Relaxed point defects in AgYTe2 (P-421m)

Each is one defect in a periodic cell, named by the atoms that it adds and removes. Nearby atoms may have rearranged, and its site needn't be the most stable one. Unless it was free, the lattice is the bulk crystal's, which may come from another functional.

One Ag vacancy (Ag15Te32Y16), relaxed in r2SCAN+rVV10:
63
Lattice="7.1106 7.1106 -9.2694 7.1106 -7.1106 -9.2694 -14.2212 -14.2212 0" pbc="T T T"
Ag 10.663 -3.547 -18.491
Te 4.997 -8.544 -17.204
Te 12.103 -1.452 -17.24
Te -1.439 -12.117 -15.244
Te 1.439 -9.226 -15.238
Te 5.666 -4.998 -15.238
Te 8.519 -2.146 -15.2
Y 10.682 -0.06 -14.889
Y 3.555 -7.116 -14.822
Ag 3.556 -10.658 -13.894
Y -0.005 -10.665 -12.987
Y 7.051 -3.572 -12.919
Te -2.112 -15.665 -12.57
Te -2.115 -8.55 -12.57
Te 5.006 -8.55 -12.564
Te 2.115 -5.671 -12.57
Te 4.965 -1.408 -12.608
Te 9.256 1.408 -12.608
Te -5.669 -16.329 -10.607
Te -1.433 -12.108 -10.604
Te -5.659 -9.229 -10.568
Te 1.438 -9.227 -10.608
Te -1.438 -4.994 -10.608
Te 5.659 -4.992 -10.568
Te 1.433 -2.113 -10.604
Te 5.669 2.108 -10.607
Y -3.561 -14.216 -10.2
Y -3.572 -7.112 -10.184
Y 3.572 -7.109 -10.184
Y 3.561 -0.005 -10.2
Ag -7.111 -14.221 -9.264
Ag -3.564 -10.668 -9.317
Ag 0 -7.111 -9.275
Ag 3.564 -3.553 -9.317
Ag -3.553 -3.564 -9.221
Y -7.109 -17.793 -8.355
Y -7.112 -10.65 -8.355
Y 0.005 -10.66 -8.339
Y -0.005 -3.561 -8.339
Te -4.992 -5.659 -7.971
Te -4.994 -12.783 -7.93
Te -2.108 -8.552 -7.932
Te 2.108 -5.669 -7.932
Te 4.994 -1.438 -7.93
Te 2.113 1.433 -7.935
Te -8.55 -12.106 -5.969
Te -5.671 -9.215 -5.975
Te 1.444 -2.112 -5.969
Te -1.408 -4.965 -5.931
Y -3.572 -7.051 -5.62
Y 3.556 0.005 -5.552
Ag -7.111 -14.221 -4.635
Ag -10.667 -10.674 -4.625
Ag -3.564 -10.665 -4.645
Ag -7.111 -7.111 -4.643
Ag 0 -7.111 -4.635
Ag 3.564 -3.556 -4.645
Ag 0 0 -4.627
Y -7.106 -10.666 -3.717
Y 0.06 -3.539 -3.65
Te -4.998 -5.666 -3.301
Te 2.104 1.439 -3.294
Ag -7.111 -7.111 0
